Relaxed point defects in PtZn2O4 (Cmm2)

Each is one defect in a periodic cell, named by the atoms that it adds and removes. Nearby atoms may have rearranged, and its site needn't be the most stable one. Unless it was free, the lattice is the bulk crystal's, which may come from another functional.

Pt in place of one Zn atom (O64Pt17Zn31, charge +2), loosely relaxed in r2SCAN:
112
Lattice="-11.9743 0 0 -5.9871 -6.1117 8.5595 -5.9871 6.1117 8.5595" pbc="T T T"
Zn -7.415 -0.001 0.009
Zn -4.566 -0.001 0.006
Pt -8.96 -1.529 2.147
Pt -3.019 -1.529 2.144
O -10.32 -0.001 2.054
O -7.616 0 2.149
O -4.361 0 2.14
O -1.664 0 2.053
Pt -8.961 1.529 2.145
Pt -3.019 1.529 2.144
Zn -11.979 0 3.39
Zn -5.981 0 3.444
O -3.028 -1.632 4.144
O -3.027 1.633 4.143
O -8.942 -1.63 4.153
O -8.941 1.629 4.152
O -11.969 -1.655 4.259
O -11.969 1.655 4.258
Zn -4.494 -3.102 4.362
Zn -13.466 -3.005 4.361
Zn -10.482 -3.011 4.359
Zn -13.466 3.005 4.362
Zn -10.482 3.01 4.36
Zn -4.493 3.102 4.363
O -5.983 -1.642 4.451
O -5.983 1.642 4.451
Zn -9.053 0 5.223
Zn -14.975 0 5.25
Zn -11.994 -1.493 6.254
Zn -11.994 1.493 6.254
Pt -11.975 -4.572 6.444
O -13.34 -3.096 6.424
O -10.617 -3.085 6.435
O -7.328 -3.023 6.431
O -4.62 -3.012 6.435
Pt -5.967 -1.551 6.439
Pt -5.966 1.55 6.438
O -7.328 3.022 6.43
O -4.62 3.011 6.435
O -13.34 3.095 6.426
O -10.618 3.084 6.438
Pt -11.975 4.572 6.445
O -13.43 0 6.53
O -10.538 0 6.531
O -4.624 -0.001 6.471
O -7.353 0 6.55
Zn -8.973 -3.15 7.41
Zn -8.972 3.149 7.411
Zn -14.954 -3.078 7.477
Zn -14.954 3.079 7.477
O -5.987 -4.759 8.477
O -11.975 -4.658 8.48
O -6.018 -1.412 8.504
O -11.978 -1.343 8.475
Zn -16.435 0 8.524
Pt -13.49 0.001 8.526
Pt -10.492 0.001 8.523
O -11.977 1.343 8.478
O -6.015 1.412 8.504
O -11.975 4.656 8.482
O -5.986 4.759 8.475
O -8.972 -1.381 8.631
Pt -7.454 -0.001 8.587
O -8.971 1.382 8.632
O -14.991 -4.718 8.661
O -8.96 -4.722 8.657
O -14.936 -1.413 8.652
O -14.936 1.413 8.652
O -14.992 4.718 8.662
O -8.96 4.722 8.656
Zn -11.996 -3.044 9.52
Zn -11.995 3.043 9.52
Zn -17.97 -3.118 9.578
Zn -17.969 3.118 9.579
O -13.623 0 10.609
O -10.332 -0.002 10.607
O -7.616 0.001 10.628
O -16.301 -3.056 10.691
O -13.632 -3.054 10.712
O -7.657 -3.057 10.704
O -10.321 -3.048 10.706
Pt -14.979 -1.533 10.7
Pt -8.983 -1.547 10.712
O -16.325 0 10.667
Pt -14.978 1.532 10.7
Pt -8.986 1.545 10.712
O -10.321 3.049 10.705
O -16.3 3.056 10.696
O -13.632 3.053 10.71
O -7.658 3.056 10.707
Zn -11.989 -0.001 11.968
Zn -17.806 0 12.069
O -15.002 -1.626 12.702
O -8.956 -1.622 12.694
O -15.002 1.625 12.701
O -8.956 1.622 12.693
O -11.968 -1.658 12.83
O -11.967 1.657 12.828
Zn -13.463 -3.001 12.913
Zn -13.464 2.999 12.915
O -17.967 -1.651 12.986
O -17.966 1.652 12.985
Zn -20.927 0 13.837
Zn -14.984 0 13.829
Zn -11.967 -1.477 14.821
Zn -11.966 1.477 14.821
O -19.313 0 15.023
O -16.606 0 15.024
O -22.487 0 15.093
O -13.426 0 15.094
Pt -22.433 0.001 17.092
Pt -13.488 0 17.092

Pt in place of one Zn atom (O64Pt17Zn31, charge +1, atomic moments summing to 0.9 μB), loosely relaxed in r2SCAN:
112
Lattice="-11.9743 0 0 -5.9871 -6.1117 8.5595 -5.9871 6.1117 8.5595" pbc="T T T"
Zn -7.416 0 0.005
Zn -4.57 0 0.007
O -10.329 0.001 2.046
O -1.645 -0.001 2.043
Pt -8.962 -1.531 2.145
Pt -3.024 -1.519 2.147
O -7.611 0 2.139
O -4.38 0.001 2.132
Pt -8.96 1.528 2.144
Pt -3.022 1.519 2.146
Zn -11.981 0.001 3.382
Zn -5.984 0.001 3.425
O -3.027 -1.623 4.147
O -8.943 1.626 4.149
O -3.024 1.624 4.145
O -8.946 -1.628 4.15
O -11.966 -1.647 4.272
O -11.964 1.646 4.273
Zn -4.499 -3.096 4.353
Zn -13.462 -3.003 4.356
Zn -10.486 -3.012 4.355
O -5.984 1.637 4.448
Zn -13.46 3.001 4.356
Zn -10.483 3.01 4.358
Zn -4.497 3.098 4.352
O -5.988 -1.634 4.451
Zn -9.048 -0.001 5.226
Zn -14.973 0.001 5.258
Zn -11.987 -1.493 6.265
Zn -11.987 1.493 6.266
Pt -11.974 -4.569 6.438
O -13.339 -3.093 6.425
O -10.61 -3.087 6.434
O -7.334 -3.02 6.431
O -4.62 -3.01 6.433
Pt -5.971 -1.549 6.441
Pt -5.97 1.549 6.439
O -7.333 3.02 6.428
O -4.619 3.009 6.431
O -13.338 3.093 6.427
O -10.61 3.087 6.439
Pt -11.973 4.569 6.439
O -13.427 0 6.533
O -10.531 -0.001 6.538
O -7.352 -0.001 6.515
O -4.623 0 6.476
Zn -8.972 -3.134 7.433
Zn -8.97 3.133 7.434
Zn -14.956 -3.075 7.477
Zn -14.955 3.076 7.477
O -5.986 -4.759 8.465
O -11.979 -4.659 8.472
O -6.004 -1.423 8.504
O -11.97 -1.344 8.487
Zn -16.442 0 8.541
Pt -13.485 0 8.527
Pt -10.478 0.001 8.535
O -11.971 1.345 8.49
O -6.01 1.419 8.501
O -11.98 4.659 8.472
O -5.986 4.757 8.466
O -8.968 -1.387 8.648
Pt -7.45 -0.001 8.578
O -14.993 -4.718 8.658
O -8.961 -4.725 8.656
O -14.933 -1.412 8.653
O -14.935 1.411 8.654
O -8.97 1.39 8.651
O -14.993 4.718 8.659
O -8.962 4.724 8.657
Zn -11.986 -3.058 9.535
Zn -11.988 3.059 9.537
Zn -17.974 -3.122 9.582
Zn -17.98 3.118 9.584
O -13.621 0 10.608
O -10.335 0.003 10.613
O -7.594 0.005 10.626
O -16.308 -3.066 10.692
O -13.625 -3.064 10.713
O -10.351 -3.097 10.719
O -7.642 -3.091 10.711
Pt -8.982 -1.563 10.726
Pt -14.981 -1.542 10.703
O -16.331 -0.003 10.668
Pt -14.983 1.54 10.703
Pt -8.985 1.564 10.726
O -16.312 3.063 10.696
O -13.627 3.062 10.712
O -10.354 3.094 10.719
O -7.647 3.089 10.716
Zn -11.977 0.001 11.943
Zn -17.841 -0.001 12.032
O -15.001 -1.628 12.702
O -8.955 -1.633 12.708
O -15.002 1.628 12.702
O -8.958 1.635 12.71
O -11.97 -1.652 12.831
O -11.972 1.653 12.83
Zn -13.46 -3.003 12.908
Zn -13.463 3.003 12.911
O -17.964 -1.649 12.981
O -17.965 1.648 12.979
Zn -20.925 0 13.825
Zn -14.985 0 13.821
Zn -11.967 -1.479 14.816
Zn -11.967 1.478 14.816
O -19.312 -0.001 15.017
O -16.607 0 15.019
O -22.485 -0.001 15.085
O -13.43 -0.001 15.086
Pt -22.436 0 17.08
Pt -13.485 -0.001 17.08
